Relaxed structures: Fm-3m Th(100) on Imma BaAg2(011)

7 cells of Th(100) on 3 of BaAg2(011), with [001] along [100]; the film is strained by −1.3% and −1.4% in the plane and +3.3% along its normal. The learned potential PET-MAD placed the film on the substrate, for up to three pairs of terminations. DFT then relaxed up to 6 Å on each side of the interface, with the rest of the substrate held and the rest of the film rigid, and the same atoms of each slab alone.

The interface (Ag24Ba12Th35), relaxed in r2SCAN+rVV10:
71
Lattice="4.9495 0 0 -2.4748 17.3439 0 0 0 35.84" pbc="T T F"
Ba 0.002 2.184 6.829
Ba 2.477 7.965 6.829
Ba 0.002 13.746 6.829
Ag 0.004 5.672 7.264
Ag 2.479 11.453 7.264
Ag 0.004 17.235 7.264
Ag 2.479 4.563 7.881
Ag 0.004 10.345 7.881
Ag 2.479 16.126 7.881
Ag 2.478 2.035 9.188
Ag 0.003 7.817 9.188
Ag 2.478 13.598 9.188
Ag 0.003 0.983 10.168
Ag 2.478 6.764 10.168
Ag 0.003 12.546 10.168
Ba -0.002 4.423 10.287
Ba 2.472 10.204 10.287
Ba -0.002 15.985 10.287
Ag 0 11.017 12.442
Ag 2.474 5.199 12.542
Ag 2.476 16.762 12.587
Ba 0.001 7.605 12.906
Ba 2.475 13.39 12.975
Ba 2.476 1.781 13.164
Ag 2.474 10.047 13.501
Ag -0.002 4.226 13.663
Ag 0 15.668 13.768
Ba 0 10.788 15.645
Ag 2.473 8.376 15.66
Ag -0.002 2.554 15.912
Ba 2.468 5.087 15.901
Ba 2.475 16.428 15.983
Ag -0.002 7.699 16.602
Ag 2.474 1.704 17.041
Ag 0.001 14.091 16.954
Ag 2.476 12.203 17.118
Th 2.471 9.028 18.9
Th 0.002 1.855 19.099
Th 0.002 11.713 19.219
Th 0 6.555 19.332
Th 2.474 14.253 19.274
Th 0.002 16.643 19.265
Th 2.477 4.222 19.4
Th -0.001 9.2 21.72
Th 2.475 11.631 21.741
Th 2.473 1.744 21.795
Th 0 4.191 21.844
Th 2.474 6.741 21.8
Th -0.001 14.16 21.808
Th 2.473 16.675 21.805
Th -0.001 1.756 24.317
Th 2.474 4.234 24.317
Th -0.001 6.711 24.317
Th 2.474 9.189 24.317
Th -0.001 11.667 24.317
Th 2.474 14.145 24.317
Th -0.001 16.622 24.317
Th 2.474 1.758 26.875
Th -0.001 4.235 26.875
Th 2.474 6.713 26.875
Th -0.001 9.191 26.875
Th 2.474 11.669 26.875
Th -0.001 14.146 26.875
Th 2.474 16.624 26.875
Th -0.013 1.763 29.28
Th 2.462 4.24 29.28
Th -0.013 6.718 29.28
Th 2.462 9.196 29.28
Th -0.013 11.673 29.28
Th 2.462 14.151 29.28
Th -0.013 16.629 29.28

The strained slab of Fm-3m Th(100) alone (Th35), relaxed in r2SCAN+rVV10:
35
Lattice="4.9495 0 0 -2.4748 17.3439 0 0 0 23.04" pbc="T T F"
Th 0.003 1.791 6.405
Th 2.478 4.269 6.405
Th 0.003 6.747 6.405
Th 2.478 9.225 6.405
Th 0.003 11.702 6.405
Th 2.478 14.18 6.406
Th 0.003 16.658 6.405
Th 2.477 1.792 8.913
Th 0.003 4.269 8.913
Th 2.477 6.747 8.913
Th 0.003 9.225 8.913
Th 2.477 11.703 8.913
Th 0.003 14.181 8.913
Th 2.477 16.658 8.913
Th 0.004 1.791 11.464
Th 2.478 4.268 11.464
Th 0.004 6.746 11.464
Th 2.478 9.224 11.464
Th 0.004 11.701 11.464
Th 2.478 14.179 11.464
Th 0.004 16.657 11.464
Th 2.478 1.792 14.023
Th 0.003 4.27 14.023
Th 2.478 6.748 14.023
Th 0.003 9.226 14.023
Th 2.478 11.703 14.023
Th 0.003 14.181 14.023
Th 2.478 16.659 14.023
Th -0.008 1.797 16.428
Th 2.466 4.275 16.428
Th -0.008 6.753 16.428
Th 2.466 9.23 16.428
Th -0.008 11.708 16.428
Th 2.466 14.186 16.428
Th -0.008 16.664 16.428
